Relaxed point defects in Hf3AsN (Cmcm)

Each is one defect in a periodic cell, named by the atoms that it adds and removes. Nearby atoms may have rearranged, and its site needn't be the most stable one. Unless it was free, the lattice is the bulk crystal's, which may come from another functional.

One N vacancy (As12Hf36N11), relaxed in r2SCAN:
59
Lattice="-10.2606 0 0 5.1303 5.5582 8.4123 0 22.2327 16.8246" pbc="T T T"
N -6.775 0 0
N -3.486 0 0
As -8.553 2.692 2.128
As -5.13 2.706 2.131
As -1.708 2.692 2.128
Hf 0 4.102 3.733
Hf -6.834 4.105 3.763
Hf -3.427 4.105 3.763
N -5.13 5.559 4.251
Hf -1.707 4.932 6.311
Hf 1.707 4.932 6.311
Hf -5.13 5.014 6.424
As -5.13 8.334 6.355
Hf 0 7.043 7.944
Hf -6.95 7.058 7.958
Hf -3.311 7.058 7.958
N -6.839 11.116 8.412
N -3.422 11.116 8.412
N 0 11.116 8.412
Hf -5.13 9.637 8.905
Hf -1.71 9.632 8.891
Hf 1.71 9.632 8.891
Hf 0 11.746 10.516
Hf -6.832 11.771 10.513
Hf -3.428 11.771 10.513
As -8.56 13.805 10.515
As -1.701 13.805 10.515
Hf -6.854 15.187 12.163
Hf -3.407 15.187 12.163
Hf 0 15.179 12.16
N -3.42 11.123 12.621
N 3.42 11.123 12.621
N -8.55 16.668 12.616
N -1.71 16.668 12.616
Hf -5.13 12.612 13.077
Hf -1.723 12.604 13.074
Hf 1.723 12.604 13.074
As -3.43 13.986 14.722
As 3.43 13.986 14.722
Hf -5.13 16.045 14.721
Hf -1.702 16.019 14.724
Hf 1.702 16.019 14.724
Hf -6.84 18.159 16.346
Hf -3.42 18.159 16.346
Hf 0 18.154 16.332
Hf -5.13 20.748 17.293
Hf -1.82 20.733 17.279
Hf 1.82 20.733 17.279
Hf 0 22.777 18.813
As 0 19.457 18.882
Hf -6.838 22.859 18.926
Hf -3.423 22.859 18.926
N 0 22.232 20.986
Hf -5.13 23.689 21.504
Hf -1.703 23.686 21.474
Hf 1.703 23.686 21.474
As -3.423 25.099 23.109
As 0 25.085 23.106
As 3.423 25.099 23.109
